Relaxed crystal structures

AsTeS2 (P1), relaxed in r2SCAN+rVV10:
{"group": "P1", "cell": {"a": 4.69, "b": 5.939, "c": 8.719, "alpha": 89.66, "beta": 103.19, "gamma": 80.17}, "sites": [["As", "1a", 0, 0, 0], ["As", "1a", 0.5466, 0.5729, 0.9032], ["Te", "1a", 0.1505, 0.0388, 0.4336], ["Te", "1a", 0.3268, 0.5675, 0.4662], ["S", "1a", 0.1591, 0.5255, 0.7042], ["S", "1a", 0.2487, 0.6364, 0.0786], ["S", "1a", 0.58, 0.9339, 0.8266], ["S", "1a", 0.7599, 0.0536, 0.1997]]}

W2As3TeSe3 (P312), relaxed in r2SCAN+rVV10:
{"group": "P312", "cell": {"a": 6.572, "c": 11.761}, "sites": [["W", "1e", "2/3", "1/3", 0], ["W", "3j", 0.1693, 0.8307, 0], ["Te", "2g", 0, 0, 0.1608], ["Se", "6l", 0.5012, 0.0011, 0.1423], ["As", "6l", 0.333, -0.0001, 0.444]]}

W4Sb3As3Te2Se6 (P3), relaxed in r2SCAN+rVV10:
{"group": "P3", "cell": {"a": 6.691, "c": 12.098}, "sites": [["W", "1c", "2/3", "1/3", 0], ["W", "3d", 0.1704, 0.8296, 0], ["Te", "1a", 0, 0, 0.1535], ["Te", "1a", 0, 0, 0.8469], ["Se", "3d", 0.5014, 0.0013, 0.1369], ["Se", "3d", 0.5, 0.0013, 0.8631], ["As", "3d", 0.3332, 0, 0.4294], ["Sb", "3d", 0.6666, -0.0001, 0.5518]]}

AlSiAs4Te3 (P-3), relaxed in r2SCAN+rVV10:
{"group": "P-3", "cell": {"a": 6.986, "c": 12.297}, "sites": [["Al", "2d", "1/3", "2/3", -0.0012], ["Si", "2c", 0, 0, 0.0932], ["Te", "6g", 0.3509, -0.0034, 0.1421], ["As", "2d", "1/3", "2/3", 0.443], ["As", "6g", 0.3333, 0.1746, 0.4435]]}

AlSi2AsTe6 (R3), relaxed in r2SCAN:
{"group": "R3", "cell": {"a": 6.932, "c": 22.131}, "sites": [["Al", "3a", 0, 0, 0.3333], ["As", "3a", 0, 0, 0.6669], ["Si", "3a", 0, 0, 0.0515], ["Si", "3a", 0, 0, 0.9483], ["Te", "9b", 0.3453, -0.0106, 0.0819], ["Te", "9b", 0.6434, -0.0122, 0.9182]]}

SbSiAs4Te3 (P-3), relaxed in r2SCAN:
{"group": "P-3", "cell": {"a": 7.196, "c": 13.129}, "sites": [["Sb", "2d", "1/3", "2/3", 0.0016], ["Si", "2c", 0, 0, 0.0879], ["Te", "6g", 0.3279, -0.0071, 0.1499], ["As", "2d", "1/3", "2/3", 0.4474], ["As", "6g", 0.3337, 0.1703, 0.4483]]}

YSbSi2As8Te6 (P3), relaxed in r2SCAN+rVV10:
{"group": "P3", "cell": {"a": 7.178, "c": 12.502}, "sites": [["Sb", "1b", "1/3", "2/3", -0.0019], ["Y", "1c", "2/3", "1/3", 0.0082], ["Si", "1a", 0, 0, 0.0947], ["Si", "1a", 0, 0, 0.9101], ["Te", "3d", 0.3271, -0.0099, 0.1595], ["Te", "3d", 0.6741, 0.0122, 0.8463], ["As", "1b", "1/3", "2/3", 0.4422], ["As", "3d", 0.3346, 0.1757, 0.4444], ["As", "1c", "2/3", "1/3", 0.555], ["As", "3d", 0.6657, 0.8244, 0.5526]]}

Sb2Si2As8Te3Se3 (P1), relaxed in r2SCAN+rVV10:
{"group": "P1", "cell": {"a": 7.058, "b": 7.061, "c": 12.263, "alpha": 91.21, "beta": 97.61, "gamma": 120.01}, "sites": [["Sb", "1a", 0.3317, 0.6667, 0.995], ["Sb", "1a", 0.6638, 0.3324, 0.9921], ["Si", "1a", 0.0329, 0.021, 0.0997], ["Si", "1a", 0.9703, -0.0174, 0.9103], ["Te", "1a", 0.3917, 1.0249, 0.1612], ["Te", "1a", 0.0611, 0.3794, 0.1617], ["Te", "1a", 0.7073, 0.6951, 0.1614], ["Se", "1a", 0.6461, -0.0194, 0.8534], ["Se", "1a", 0.9412, 0.656, 0.8536], ["Se", "1a", 0.2664, 0.2752, 0.853], ["As", "1a", 0.4861, 0.7438, 0.4572], ["As", "1a", 0.4843, 0.2429, 0.4588], ["As", "1a", 0.9866, 0.2325, 0.458], ["As", "1a", 0.9855, 0.7352, 0.4583], ["As", "1a", 0.8572, 0.4228, 0.5713], ["As", "1a", 0.8562, 0.9239, 0.5731], ["As", "1a", 0.3559, 0.9315, 0.5725], ["As", "1a", 0.3579, 0.4354, 0.5726]]}

SbSi2As9Te3Se3 (R3), relaxed in r2SCAN:
{"group": "R3", "cell": {"a": 7.054, "c": 39.159}, "sites": [["Sb", "3a", 0, 0, 0.3215], ["As", "3a", 0, 0, 0.6777], ["Si", "3a", 0, 0, 0.0277], ["Si", "3a", 0, 0, 0.9692], ["Te", "9b", 0.3482, 1.0261, 0.0506], ["Se", "9b", 0.6789, -0.0225, 0.9514], ["As", "3a", 0, 0, 0.1538], ["As", "9b", 0.5029, -0.0002, 0.1539], ["As", "3a", 0, 0, 0.8559], ["As", "9b", 0.1635, 0.3331, 0.1892]]}

YSb3Si4As16Te12 (P1), relaxed in r2SCAN:
{"group": "P1", "cell": {"a": 14.411, "b": 7.206, "c": 13.765, "alpha": 89.99, "beta": 105.17, "gamma": 120}, "sites": [["Sb", "1a", 0.1667, 0.6667, 0.001], ["Sb", "1a", 0.6674, 0.6678, 0.0011], ["Sb", "1a", 0.3336, 0.3337, 1.0014], ["Y", "1a", 0.8336, 0.3339, 0.0007], ["Si", "1a", 0.0312, 0.0313, 0.0889], ["Si", "1a", 0.5281, 0.0285, 0.0888], ["Si", "1a", -0.0272, -0.0269, 0.9134], ["Si", "1a", 0.4697, -0.0303, 0.9134], ["Te", "1a", 0.2172, 1.0518, 0.1512], ["Te", "1a", 0.7148, 1.0519, 0.1502], ["Te", "1a", 0.0488, 0.3789, 0.151], ["Te", "1a", 0.5506, 0.3818, 0.1506], ["Te", "1a", 0.3835, 0.7188, 0.1506], ["Te", "1a", 0.8875, 0.7199, 0.151], ["Te", "1a", 0.2836, -0.0521, 0.8517], ["Te", "1a", 0.7872, -0.0459, 0.8511], ["Te", "1a", 0.4517, 0.6209, 0.8518], ["Te", "1a", 0.9495, 0.6199, 0.8509], ["Te", "1a", 0.1169, 0.2835, 0.8511], ["Te", "1a", 0.6149, 0.2792, 0.8518], ["As", "1a", 0.1502, 0.6542, 0.4497], ["As", "1a", 0.6502, 0.6539, 0.4504], ["As", "1a", 0.1494, 0.1496, 0.4481], ["As", "1a", 0.6491, 0.1495, 0.4484], ["As", "1a", 0.4017, 0.1496, 0.4505], ["As", "1a", 0.9011, 0.1492, 0.4494], ["As", "1a", 0.398, 0.6472, 0.4502], ["As", "1a", 0.8977, 0.6467, 0.4498], ["As", "1a", 0.3503, 0.3472, 0.5533], ["As", "1a", 0.8503, 0.3468, 0.5528], ["As", "1a", 0.3512, 0.8513, 0.5547], ["As", "1a", 0.8515, 0.8519, 0.5544], ["As", "1a", 0.0992, 0.852, 0.5528], ["As", "1a", 0.5994, 0.8524, 0.5534], ["As", "1a", 0.1026, 0.354, 0.5525], ["As", "1a", 0.6031, 0.3543, 0.5536]]}

YSbSi2As8Te6 (P-1), relaxed in r2SCAN:
{"group": "P-1", "cell": {"a": 14.427, "b": 7.212, "c": 13.75, "alpha": 89.73, "beta": 105.22, "gamma": 119.99}, "sites": [["Sb", "2i", 0.9168, 0.6668, -0.0001], ["Y", "2i", 0.4155, 0.6656, 0.0005], ["Si", "2i", 0.7811, 0.0305, 0.0877], ["Si", "2i", 0.2769, 0.0263, 0.0878], ["Te", "2i", 0.9665, 0.0506, 0.1495], ["Te", "2i", 0.4632, 0.0479, 0.1483], ["Te", "2i", 0.7987, 0.3773, 0.1502], ["Te", "2i", 0.3001, 0.3787, 0.1506], ["Te", "2i", 0.1325, 0.7158, 0.1494], ["Te", "2i", 0.6352, 0.7187, 0.1482], ["As", "2i", 0.9001, 0.6542, 0.448], ["As", "2i", 0.4, 0.6542, 0.4489], ["As", "2i", 0.8993, 0.1496, 0.4466], ["As", "2i", 0.3989, 0.1491, 0.4473], ["As", "2i", 0.1515, 0.1496, 0.4491], ["As", "2i", 0.6508, 0.149, 0.4476], ["As", "2i", 0.148, 0.6473, 0.4493], ["As", "2i", 0.6473, 0.6467, 0.4479]]}

AlSbSi2As8Te6 (R3), relaxed in r2SCAN+rVV10:
{"group": "R3", "cell": {"a": 7.078, "c": 37.314}, "sites": [["Al", "3a", 0, 0, 0.3332], ["Sb", "3a", 0, 0, 0.6666], ["Si", "3a", 0, 0, 0.0305], ["Si", "3a", 0, 0, 0.9691], ["Te", "9b", 0.3266, 0.9711, 0.0495], ["Te", "9b", 0.6447, 0.972, 0.9502], ["As", "3a", 0, 0, 0.1476], ["As", "9b", 0.5096, 0.0027, 0.1485], ["As", "3a", 0, 0, 0.8529], ["As", "9b", 0.1579, 0.3323, 0.1849]]}
